Relaxed structures from a DFT study of one Ni atom on free-standing pristine monolayer 1T-HfSe2

They can include metastable forms and reference structures, such as a clean host or a free molecule. Learned potentials proposed many of the starting structures, and made any amorphous part.

A slab (Hf16NiSe32, net moment 2 μB), relaxed in r2SCAN+rVV10:
49
Lattice="15.019 0 0 -7.5095 13.0068 0 0 0 17" pbc="T T F"
Se 1.006 2.75 6.659
Se 4.712 2.716 6.705
Se 8.426 2.713 6.706
Se 12.132 2.75 6.66
Se -0.94 5.963 6.708
Se 2.826 5.973 6.706
Se 6.57 5.969 6.707
Se 10.313 5.972 6.707
Se -2.822 9.212 6.703
Se 0.941 9.214 6.704
Se 4.684 9.2 6.71
Se 8.455 9.202 6.71
Se 6.569 12.382 6.664
Se -4.697 12.467 6.708
Se -0.941 12.463 6.703
Se 2.817 12.468 6.709
Hf -0.94 1.633 7.989
Hf 2.832 1.619 8.258
Hf 6.57 1.641 8.272
Hf 10.302 1.619 8.261
Hf 0.951 4.899 8.262
Hf 4.685 4.878 8.264
Hf 8.451 4.883 8.264
Hf 12.187 4.893 8.263
Hf -4.697 8.14 8.27
Hf -0.942 8.129 8.254
Hf 2.819 8.141 8.27
Hf 6.568 8.12 8.266
Hf -2.809 11.383 8.255
Hf 0.925 11.378 8.255
Hf 4.686 11.372 8.269
Hf 8.449 11.367 8.271
Se 1.01 0.511 9.825
Se 4.699 0.537 9.817
Se 8.438 0.539 9.818
Se 12.128 0.507 9.827
Se 2.807 3.792 9.812
Se 6.569 3.798 9.825
Se 10.333 3.792 9.813
Se -0.94 3.859 9.816
Se 4.699 7.044 9.826
Se 8.439 7.042 9.826
Se -2.816 7.056 9.818
Se 0.935 7.054 9.817
Se -4.685 10.288 9.822
Se -0.94 10.3 9.818
Se 2.804 10.288 9.822
Se 6.569 10.312 9.817
Ni 14.077 1.616 10.341

A slab (Hf16NiSe32, net moment 2 μB), relaxed in r2SCAN+rVV10:
49
Lattice="15.019 0 0 -7.5095 13.0068 0 0 0 17" pbc="T T F"
Se 4.693 2.712 6.846
Se 8.444 2.71 6.843
Se 6.57 5.962 6.843
Se 6.568 12.464 6.831
Se 0.918 2.709 6.879
Se 12.224 2.714 6.878
Se -0.937 5.963 6.889
Se 2.8 5.968 6.879
Se 10.336 5.968 6.877
Se -2.817 9.212 6.889
Se 0.938 9.215 6.889
Se 4.68 9.23 6.877
Se 8.459 9.233 6.879
Se 2.826 12.448 6.877
Se -4.701 12.45 6.878
Se -0.941 12.451 6.878
Hf 2.811 1.627 8.378
Hf 6.569 1.621 8.417
Hf 10.316 1.625 8.369
Hf 0.935 4.883 8.445
Hf 4.679 4.875 8.413
Hf 8.453 4.886 8.416
Hf 12.196 4.873 8.441
Hf -4.697 8.134 8.442
Hf -0.946 8.129 8.446
Hf 2.819 8.136 8.443
Hf 6.564 8.121 8.371
Hf -2.822 11.389 8.443
Hf 0.934 11.379 8.441
Hf 8.424 11.389 8.449
Hf 14.081 1.61 8.45
Hf 4.71 11.397 8.454
Se 4.692 0.559 9.97
Se 8.45 0.563 9.967
Se -0.941 3.787 10
Se 2.833 3.788 9.97
Se 6.569 3.794 9.961
Se 10.31 3.786 9.967
Se -2.819 7.047 9.998
Se 0.939 7.043 9.999
Se 4.711 7.04 9.967
Se 8.43 7.036 9.967
Se -4.7 10.3 10
Se -0.938 10.302 9.998
Se 2.819 10.299 10
Se 1.029 0.596 10.056
Se 12.109 0.593 10.055
Se 6.572 10.196 10.054
Ni 6.571 12.469 10.169

A slab (Hf16NiSe32, net moment 2 μB), relaxed in r2SCAN+rVV10:
49
Lattice="15.019 0 0 -7.5095 13.0068 0 0 0 17" pbc="T T F"
Se 0.967 2.748 6.911
Se 4.684 2.707 6.913
Se 8.454 2.705 6.912
Se 12.173 2.752 6.909
Se -0.938 5.963 6.939
Se 2.803 5.967 6.92
Se 6.57 5.972 6.913
Se 10.334 5.968 6.919
Se -2.818 9.213 6.938
Se 0.937 9.216 6.938
Se 4.671 9.168 6.91
Se 8.465 9.17 6.91
Se -4.645 12.472 6.911
Se -0.941 12.453 6.919
Se 2.769 12.472 6.909
Se 6.57 12.465 7.039
Hf -0.94 1.782 8.436
Hf -6.444 11.303 8.436
Hf 4.558 11.309 8.437
Hf 2.8 1.622 8.504
Hf 6.57 1.638 8.457
Hf 10.331 1.618 8.501
Hf 0.951 4.905 8.499
Hf 4.696 4.87 8.457
Hf 8.436 4.877 8.457
Hf 12.181 4.896 8.498
Hf -0.944 8.13 8.468
Hf 2.807 8.11 8.498
Hf 6.568 8.14 8.503
Hf 10.336 8.108 8.497
Hf -2.797 11.391 8.499
Hf 0.906 11.382 8.497
Ni 6.569 12.469 9.451
Se 4.71 0.549 10.036
Se 8.429 0.552 10.034
Se 2.832 3.807 10.036
Se 6.569 3.794 10.022
Se 10.31 3.807 10.034
Se 4.689 7.028 10.035
Se 8.449 7.026 10.035
Se 1.011 0.587 10.092
Se 12.125 0.583 10.09
Se -0.941 3.829 10.074
Se 0.928 7.049 10.055
Se -2.81 7.053 10.055
Se 6.572 10.214 10.09
Se -4.664 10.28 10.074
Se -0.938 10.289 10.055
Se 2.784 10.279 10.074

A slab (Hf16NiSe32, net moment 2 μB), relaxed in r2SCAN+rVV10:
49
Lattice="15.019 0 0 -7.5095 13.0068 0 0 0 17" pbc="T T F"
Se 0.938 2.707 6.708
Se 4.703 2.724 6.709
Se 8.445 2.708 6.708
Se 12.192 2.727 6.708
Se 6.565 5.945 6.706
Se 10.329 5.944 6.707
Se -0.94 5.963 6.705
Se 2.815 5.96 6.703
Se 8.447 9.135 6.659
Se -2.819 9.216 6.71
Se 0.937 9.218 6.704
Se 4.693 9.213 6.706
Se -4.624 12.507 6.663
Se -0.926 12.466 6.71
Se 2.799 12.47 6.707
Se 6.501 12.506 6.659
Hf 8.445 11.379 7.989
Hf -0.947 1.647 8.262
Hf 2.818 1.642 8.265
Hf 6.572 1.629 8.268
Hf 10.319 1.624 8.264
Hf 0.937 4.891 8.256
Hf 4.689 4.872 8.27
Hf 8.446 4.881 8.266
Hf 12.195 4.874 8.272
Hf -4.685 8.117 8.26
Hf -0.94 8.126 8.257
Hf 2.812 8.132 8.253
Hf 6.555 8.109 8.261
Hf -2.803 11.387 8.27
Hf 0.932 11.38 8.271
Hf 4.676 11.387 8.262
Se 4.681 0.537 9.817
Se 12.211 0.536 9.812
Se 0.937 0.623 9.825
Se 8.448 0.551 9.827
Se -0.941 3.804 9.818
Se 2.817 3.807 9.821
Se 6.574 3.791 9.826
Se 10.32 3.792 9.827
Se -2.809 7.043 9.819
Se 0.938 7.045 9.817
Se 4.685 7.042 9.817
Se 8.446 7.055 9.812
Se -4.634 10.257 9.824
Se -0.929 10.294 9.822
Se 2.807 10.293 9.817
Se 6.509 10.261 9.818
Ni -6.572 11.387 10.341
